Relaxed structures from a DFT study of an adlayer of NO on Si-terminated Mo3Si(110)

They can include metastable forms and reference structures, such as a clean host or a free molecule. Learned potentials proposed many of the starting structures, and made any amorphous part.

A slab (Mo48N20O20Si24), relaxed in rev-vdW-DF2 with the first 32 atoms held:
112
Lattice="11.9807 0 0 -3.9936 11.2955 0 0 0 22.5" pbc="T T F"
Si 5.99 0 6
Si 9.984 1.412 6
Si 1.997 2.824 6
Si 5.99 4.236 6
Si -1.997 5.648 6
Si 1.997 7.06 6
Si 5.99 8.472 6
Si -1.997 9.884 6
Mo 0.499 0.706 6.865
Mo 3.494 0.706 6.865
Mo -0.499 3.53 6.865
Mo 8.486 3.53 6.865
Mo 4.493 6.354 6.865
Mo 7.488 6.354 6.865
Mo 0.499 9.178 6.865
Mo 3.494 9.178 6.865
Mo 7.987 0.706 7.729
Mo 5.99 2.118 7.729
Mo 3.994 3.53 7.729
Mo 1.997 4.942 7.729
Mo 0 6.354 7.729
Mo -1.997 7.766 7.729
Mo 7.987 9.178 7.729
Mo 5.99 10.589 7.729
Mo 1.498 2.118 8.594
Mo 10.483 2.118 8.594
Mo 6.489 4.942 8.594
Mo 9.485 4.942 8.594
Mo 2.496 7.766 8.594
Mo 5.491 7.766 8.594
Mo -1.498 10.589 8.594
Mo 1.498 10.589 8.594
Si 4.005 1.431 9.409
Si 7.96 2.772 9.444
Si 0.021 4.24 9.423
Si 3.97 5.622 9.409
Si 8.02 7.114 9.42
Si -0.011 8.479 9.423
Si 4.004 9.921 9.449
Si 7.936 11.274 9.453
Mo 5.473 3.443 10.342
Mo 2.58 3.608 10.412
Mo 1.433 6.282 10.371
Mo -1.406 6.435 10.353
Mo 6.551 9.245 10.442
Mo 6.534 0.743 10.454
Mo 9.432 0.684 10.47
Mo -2.52 9.144 10.467
Mo 1.972 0.652 10.972
Mo 9.939 3.587 11.001
Mo 7.973 4.941 10.997
Mo 5.996 6.321 11.002
Mo 4.036 7.756 11.01
Mo 0.05 10.617 11.032
Mo 0.002 2.141 11.065
Mo 2.006 9.121 11.095
Mo 8.303 7.575 12.211
Mo 4.333 2.049 12.274
Mo 3.765 5.135 12.261
Mo 4.426 10.293 12.268
Mo -0.493 8.025 12.358
Mo 7.507 10.611 12.53
Mo 7.49 2.238 12.564
N -0.8 3.365 12.61
Mo 0.673 4.716 12.561
Si 1.899 2.405 12.736
Si 6.193 4.398 12.731
Si 9.817 5.645 12.687
Si 2.196 7.01 12.719
Si 5.77 8.066 12.834
N 4.435 0.081 12.931
Si 9.873 1.478 12.853
Si -1.642 10.301 12.929
N 1.424 8.567 13.059
Si 2.102 10.803 13.113
O 10.722 2.738 13.761
N -0.671 5.858 13.784
N 6.653 9.229 13.998
N -3.039 10.341 14.045
O -0.491 11.052 13.976
N 10.541 0.338 14.05
N 6.513 1.034 14.074
N 4.077 2.472 14.08
N 3.784 5.177 14.133
N 8.462 7.47 14.076
N -0.968 8.452 14.102
N 4.242 10.223 14.112
N 1.32 1.356 14.186
N 8.899 4.987 14.236
O 1.695 9.444 14.151
N 8.154 2.729 14.28
N 1.247 4.234 14.25
N 5.469 6.927 14.349
N 6.361 5.252 14.391
O -0.662 5.959 15.023
O 8.54 7.51 15.249
O 6.696 9.251 15.198
O 10.557 0.367 15.269
O 6.365 1.119 15.282
O 1.123 1.445 15.347
O 4.024 2.529 15.252
O 3.673 5.18 15.306
O -0.993 8.583 15.268
O 4.2 10.206 15.291
O -3.061 10.273 15.267
O 8.319 2.651 15.434
O 1.34 4.065 15.409
O 9.188 5.071 15.371
N 2.416 7.417 15.391
O 6.376 4.929 15.539
O 5.285 7.206 15.489
O 1.571 7.183 16.111

A slab (Mo48N20O20Si24), relaxed in rev-vdW-DF2 with the first 32 atoms held:
112
Lattice="11.9807 0 0 -3.9936 11.2955 0 0 0 22.5" pbc="T T F"
Si 5.99 0 6
Si 9.984 1.412 6
Si 1.997 2.824 6
Si 5.99 4.236 6
Si -1.997 5.648 6
Si 1.997 7.06 6
Si 5.99 8.472 6
Si -1.997 9.884 6
Mo 0.499 0.706 6.865
Mo 3.494 0.706 6.865
Mo -0.499 3.53 6.865
Mo 8.486 3.53 6.865
Mo 4.493 6.354 6.865
Mo 7.488 6.354 6.865
Mo 0.499 9.178 6.865
Mo 3.494 9.178 6.865
Mo 7.987 0.706 7.729
Mo 5.99 2.118 7.729
Mo 3.994 3.53 7.729
Mo 1.997 4.942 7.729
Mo 0 6.354 7.729
Mo -1.997 7.766 7.729
Mo 7.987 9.178 7.729
Mo 5.99 10.589 7.729
Mo 1.498 2.118 8.594
Mo 10.483 2.118 8.594
Mo 6.489 4.942 8.594
Mo 9.485 4.942 8.594
Mo 2.496 7.766 8.594
Mo 5.491 7.766 8.594
Mo -1.498 10.589 8.594
Mo 1.498 10.589 8.594
Si 4.029 1.427 9.424
Si 0.043 4.304 9.418
Si 3.978 5.628 9.403
Si 8.022 7.075 9.424
Si 4.036 9.952 9.418
Si 7.971 11.276 9.404
Si 8.045 2.815 9.479
Si 0.057 8.462 9.479
Mo 5.505 3.474 10.346
Mo 2.598 3.567 10.27
Mo -2.483 9.122 10.346
Mo 6.591 9.215 10.27
Mo 6.55 0.836 10.443
Mo -1.437 6.484 10.443
Mo 9.445 0.67 10.548
Mo 1.458 6.318 10.549
Mo 1.946 0.757 11.033
Mo -0.017 2.061 11.01
Mo 10.133 3.635 11.044
Mo 7.962 5.013 11.018
Mo 5.94 6.405 11.034
Mo 3.977 7.708 11.009
Mo 2.145 9.282 11.044
Mo -0.025 10.66 11.018
Mo 3.624 5.021 12.245
Mo 7.617 10.67 12.246
Mo 7.708 2.504 12.336
Mo -0.28 8.151 12.335
Mo 4.465 1.968 12.431
Mo 8.457 7.616 12.432
Si 1.554 3.438 12.541
N -0.236 3.489 12.488
N 3.756 9.135 12.487
Si 5.547 9.087 12.542
N 8.969 4.162 12.595
N 0.982 9.809 12.596
N 3.088 0.563 12.721
Si 5.95 4.298 12.745
N 7.08 6.211 12.721
Si -2.037 9.945 12.745
Si 9.983 5.62 12.834
Si 1.998 11.266 12.832
Si 9.785 1 13.16
Si 1.794 6.642 13.161
O 6.732 5.423 13.846
O -1.255 11.071 13.846
N 3.919 5.17 14.071
N 7.915 10.822 14.071
N 7.646 2.449 14.181
N -0.341 8.096 14.18
N 4.755 2.033 14.26
O 10.449 2.003 14.283
N 1.399 2.997 14.333
O 2.461 7.648 14.282
N 8.746 7.684 14.26
N 5.389 8.645 14.334
O -1.428 5.374 14.354
O 2.572 11.022 14.351
Mo -0.561 3.632 14.581
N 1.084 5.375 14.56
Mo 3.429 9.275 14.58
N 5.083 11.022 14.56
O 2.231 2.675 15.172
O 4.102 5.227 15.23
O 6.221 8.327 15.175
O 8.1 10.882 15.23
O 7.671 2.54 15.349
O -0.316 8.187 15.349
O 4.918 1.968 15.413
O 8.909 7.621 15.414
O 1.484 5.608 15.682
O 5.485 11.247 15.681
N -0.52 3.28 16.39
N 3.466 8.926 16.39
N -0.484 5.48 16.978
N 3.503 11.128 16.975
O -0.356 2.815 17.466
O 3.626 8.463 17.467
O -0.323 5.25 18.075
O 3.658 10.896 18.073

A slab (Mo48N20O20Si24, net moment 0.7 μB), relaxed in rev-vdW-DF2 with the first 32 atoms held:
112
Lattice="11.9807 0 0 -3.9936 11.2955 0 0 0 22.5" pbc="T T F"
Si 5.99 0 6
Si 9.984 1.412 6
Si 1.997 2.824 6
Si 5.99 4.236 6
Si -1.997 5.648 6
Si 1.997 7.06 6
Si 5.99 8.472 6
Si -1.997 9.884 6
Mo 0.499 0.706 6.865
Mo 3.494 0.706 6.865
Mo -0.499 3.53 6.865
Mo 8.486 3.53 6.865
Mo 4.493 6.354 6.865
Mo 7.488 6.354 6.865
Mo 0.499 9.178 6.865
Mo 3.494 9.178 6.865
Mo 7.987 0.706 7.729
Mo 5.99 2.118 7.729
Mo 3.994 3.53 7.729
Mo 1.997 4.942 7.729
Mo 0 6.354 7.729
Mo -1.997 7.766 7.729
Mo 7.987 9.178 7.729
Mo 5.99 10.589 7.729
Mo 1.498 2.118 8.594
Mo 10.483 2.118 8.594
Mo 6.489 4.942 8.594
Mo 9.485 4.942 8.594
Mo 2.496 7.766 8.594
Mo 5.491 7.766 8.594
Mo -1.498 10.589 8.594
Mo 1.498 10.589 8.594
Si 4.003 1.43 9.409
Si 7.961 2.771 9.445
Si 0.016 4.229 9.421
Si 3.972 5.619 9.411
Si 8.019 7.112 9.422
Si -0.014 8.479 9.423
Si 4.004 9.925 9.447
Si 7.937 11.272 9.451
Mo 5.468 3.442 10.338
Mo 1.428 6.271 10.345
Mo 2.584 3.608 10.418
Mo -1.411 6.431 10.359
Mo 6.552 9.242 10.443
Mo 6.532 0.745 10.453
Mo 9.435 0.683 10.472
Mo -2.519 9.144 10.47
Mo 1.974 0.649 10.974
Mo 9.938 3.585 11.005
Mo 7.968 4.935 11.003
Mo 5.994 6.316 11.01
Mo 4.045 7.757 11.003
Mo 0.054 10.616 11.036
Mo 0 2.13 11.066
Mo 2.007 9.12 11.096
Mo 8.304 7.572 12.214
Mo 4.336 2.055 12.292
Mo 3.745 5.157 12.304
Mo -0.482 8.027 12.346
Mo 4.427 10.289 12.265
Mo 0.643 4.705 12.527
Mo 7.513 10.603 12.535
Mo 7.493 2.237 12.56
N -0.808 3.337 12.611
Si 2.176 7.007 12.644
Si 1.9 2.41 12.736
Si 6.17 4.385 12.729
Si 9.814 5.642 12.697
Si 5.769 8.059 12.841
N 4.437 0.079 12.937
Si 9.869 1.467 12.86
Si -1.637 10.291 12.928
N 1.447 8.541 13.081
Si 2.101 10.79 13.116
O 10.716 2.73 13.771
N -0.676 5.81 13.8
N 6.653 9.224 14.002
N -3.033 10.321 14.044
O -0.489 11.04 13.98
N 10.553 0.332 14.054
N 6.513 1.025 14.072
N 4.084 2.482 14.094
N 8.465 7.47 14.078
N -0.945 8.413 14.101
N 4.247 10.227 14.11
N 1.33 1.349 14.188
N 1.258 4.205 14.207
N 8.883 4.987 14.247
N 3.735 5.242 14.178
O 1.709 9.429 14.16
N 8.146 2.729 14.281
N 6.327 5.232 14.393
N 5.465 6.923 14.364
O -0.647 5.903 15.035
O 6.697 9.248 15.201
O 10.576 0.363 15.273
O 6.366 1.111 15.28
O 1.123 1.445 15.346
O 4.037 2.556 15.265
O 3.616 5.252 15.35
O 8.545 7.511 15.251
O -0.967 8.539 15.267
O 4.207 10.213 15.29
O -3.05 10.254 15.265
O 8.308 2.648 15.435
O 1.344 4.041 15.369
O 9.171 5.069 15.382
O 6.343 4.903 15.539
O 5.3 7.202 15.507
N 2.449 7.591 15.705
O 1.703 7.493 16.555

A slab (Mo48N24O24Si24), relaxed in rev-vdW-DF2 with the first 32 atoms held:
120
Lattice="11.9807 0 0 -3.9936 11.2955 0 0 0 22.5" pbc="T T F"
Si 5.99 0 6
Si 9.984 1.412 6
Si 1.997 2.824 6
Si 5.99 4.236 6
Si -1.997 5.648 6
Si 1.997 7.06 6
Si 5.99 8.472 6
Si -1.997 9.884 6
Mo 0.499 0.706 6.865
Mo 3.494 0.706 6.865
Mo -0.499 3.53 6.865
Mo 8.486 3.53 6.865
Mo 4.493 6.354 6.865
Mo 7.488 6.354 6.865
Mo 0.499 9.178 6.865
Mo 3.494 9.178 6.865
Mo 7.987 0.706 7.729
Mo 5.99 2.118 7.729
Mo 3.994 3.53 7.729
Mo 1.997 4.942 7.729
Mo 0 6.354 7.729
Mo -1.997 7.766 7.729
Mo 7.987 9.178 7.729
Mo 5.99 10.589 7.729
Mo 1.498 2.118 8.594
Mo 10.483 2.118 8.594
Mo 6.489 4.942 8.594
Mo 9.485 4.942 8.594
Mo 2.496 7.766 8.594
Mo 5.491 7.766 8.594
Mo -1.498 10.589 8.594
Mo 1.498 10.589 8.594
Si 4.027 1.46 9.425
Si 7.953 2.776 9.425
Si 0.034 4.283 9.425
Si 3.96 5.6 9.425
Si 8.021 7.107 9.426
Si -0.033 8.424 9.425
Si 4.027 9.931 9.425
Si 7.954 11.248 9.426
Mo 9.428 0.624 10.475
Mo 6.548 0.787 10.476
Mo 5.434 3.448 10.476
Mo 2.553 3.611 10.476
Mo 1.44 6.273 10.476
Mo -1.44 6.436 10.475
Mo -2.554 9.096 10.475
Mo 6.548 9.259 10.475
Mo 1.995 0.706 10.984
Mo -0.001 2.118 10.985
Mo 9.983 3.53 10.983
Mo 7.987 4.943 10.985
Mo 5.989 6.354 10.984
Mo 3.993 7.767 10.983
Mo 1.996 9.178 10.985
Mo -0.001 10.59 10.984
Mo 4.339 1.895 12.271
Mo 7.648 2.336 12.271
Mo 0.339 4.723 12.271
Mo 3.65 5.164 12.271
Mo 8.329 7.546 12.273
Mo -0.347 7.99 12.272
Mo 4.341 10.366 12.272
Mo 7.646 10.808 12.273
Si 10.232 1.764 12.801
Si 1.751 2.475 12.799
Si 6.236 4.584 12.799
Si 9.736 5.295 12.802
Si 2.244 7.409 12.8
Si 5.74 8.118 12.803
Si -1.747 10.237 12.803
Si 1.749 10.946 12.8
N 10.727 0.314 13.931
N 5.264 1.119 13.927
N 8.684 1.719 13.927
N 3.287 2.494 13.929
N 6.738 3.138 13.931
N 1.253 3.926 13.929
N 4.697 4.559 13.928
N -0.699 5.338 13.928
N 2.727 5.944 13.928
N 9.244 6.749 13.931
N 0.713 7.398 13.93
N 7.279 8.148 13.931
N -1.271 8.766 13.929
N 5.267 9.591 13.928
N -3.288 10.202 13.929
N 3.279 10.955 13.931
N 3.027 0.027 14.183
N 0.981 1.37 14.174
N -0.986 2.866 14.18
N 8.977 4.191 14.18
N 7.01 5.686 14.175
N 4.964 7.029 14.183
N 3.037 8.495 14.177
N 0.961 9.858 14.177
O 10.671 0.276 15.131
O 5.319 1.156 15.126
O 8.669 1.655 15.126
O 3.304 2.561 15.129
O 6.68 3.099 15.13
O 1.31 3.963 15.129
O 4.681 4.494 15.127
O -0.682 5.402 15.127
O 2.671 5.906 15.127
O 9.299 6.786 15.13
O 0.696 7.332 15.13
O 7.295 8.213 15.13
O -1.326 8.73 15.128
O 5.322 9.627 15.127
O -3.304 10.139 15.129
O 3.297 11.021 15.131
O 1.007 1.416 15.352
O 10.976 2.817 15.358
O 8.997 4.24 15.359
O 6.984 5.64 15.352
O 4.998 7.067 15.361
O 2.997 8.46 15.354
O 1.002 9.892 15.355
O -1.001 11.284 15.361

A slab (Mo48N24O24Si24), relaxed in rev-vdW-DF2 with the first 32 atoms held:
120
Lattice="11.9807 0 0 -3.9936 11.2955 0 0 0 22.5" pbc="T T F"
Si 5.99 0 6
Si 9.984 1.412 6
Si 1.997 2.824 6
Si 5.99 4.236 6
Si -1.997 5.648 6
Si 1.997 7.06 6
Si 5.99 8.472 6
Si -1.997 9.884 6
Mo 0.499 0.706 6.865
Mo 3.494 0.706 6.865
Mo -0.499 3.53 6.865
Mo 8.486 3.53 6.865
Mo 4.493 6.354 6.865
Mo 7.488 6.354 6.865
Mo 0.499 9.178 6.865
Mo 3.494 9.178 6.865
Mo 7.987 0.706 7.729
Mo 5.99 2.118 7.729
Mo 3.994 3.53 7.729
Mo 1.997 4.942 7.729
Mo 0 6.354 7.729
Mo -1.997 7.766 7.729
Mo 7.987 9.178 7.729
Mo 5.99 10.589 7.729
Mo 1.498 2.118 8.594
Mo 10.483 2.118 8.594
Mo 6.489 4.942 8.594
Mo 9.485 4.942 8.594
Mo 2.496 7.766 8.594
Mo 5.491 7.766 8.594
Mo -1.498 10.589 8.594
Mo 1.498 10.589 8.594
Si 0.005 0.006 9.4
Si 4.009 1.434 9.428
Si 7.992 2.83 9.401
Si 0.016 4.258 9.427
Si 3.998 5.654 9.4
Si 8.003 7.082 9.428
Si 0.005 8.478 9.401
Si 4.009 9.906 9.427
Mo 6.566 0.816 10.323
Mo 2.573 3.64 10.323
Mo -1.421 6.464 10.323
Mo 6.567 9.288 10.323
Mo 9.45 0.658 10.45
Mo 5.456 3.481 10.451
Mo 1.463 6.305 10.45
Mo -2.531 9.128 10.451
Mo 1.958 0.705 11.042
Mo 0.012 2.081 11.04
Mo 9.946 3.529 11.041
Mo 7.999 4.904 11.041
Mo 5.952 6.352 11.041
Mo 4.005 7.729 11.04
Mo 1.959 9.177 11.041
Mo 0.011 10.552 11.041
Mo 4.332 1.891 12.369
Mo 7.504 2.139 12.433
Mo 0.34 4.717 12.366
Mo 3.511 4.963 12.433
Mo 8.325 7.538 12.369
Mo -0.483 7.787 12.433
Mo 4.334 10.364 12.366
Mo 7.504 10.611 12.433
N 3.192 0.278 12.63
N -0.799 3.104 12.629
N 7.186 5.926 12.63
N 3.194 8.752 12.629
Si 1.935 2.737 12.699
Si 9.923 5.561 12.698
Si 5.928 8.385 12.699
Si 1.936 11.208 12.698
Si 9.979 1.399 12.838
Si 5.984 4.222 12.839
Si 1.992 7.047 12.838
Si -2.003 9.87 12.839
O 10.796 2.555 13.853
O 6.8 5.377 13.855
O 2.809 8.203 13.853
O -1.188 11.024 13.855
N 10.574 0.051 14.01
N 8.513 1.501 14.007
N 6.575 2.871 14.01
N 4.517 4.319 14.006
N 2.586 5.699 14.01
N 0.525 7.15 14.007
N -1.412 8.518 14.01
N -3.471 9.966 14.006
N 4.28 1.814 14.233
N 0.29 4.643 14.231
N 8.273 7.461 14.233
N 4.284 10.291 14.231
N 1.723 2.433 14.52
N 9.711 5.256 14.52
N 5.716 8.081 14.52
N 1.724 10.904 14.52
O 10.549 0.15 15.212
O 8.609 1.51 15.21
O 6.548 2.968 15.212
O 4.611 4.326 15.209
O 2.561 5.798 15.212
O 0.622 7.159 15.21
O -1.44 8.614 15.212
O -3.376 9.972 15.209
O 6.22 0.32 15.358
O 4.272 1.804 15.397
O 2.222 3.147 15.359
O 0.283 4.634 15.394
O -1.767 5.968 15.358
O 8.265 7.45 15.397
O 6.216 8.795 15.358
O 4.277 10.281 15.394
N 0.831 1.121 15.597
N 8.799 3.957 15.599
N 4.821 6.77 15.598
N 0.809 9.608 15.599
O 1.092 1.478 16.649
O 5.082 7.129 16.65
O 9.058 4.319 16.651
O 1.066 9.97 16.651
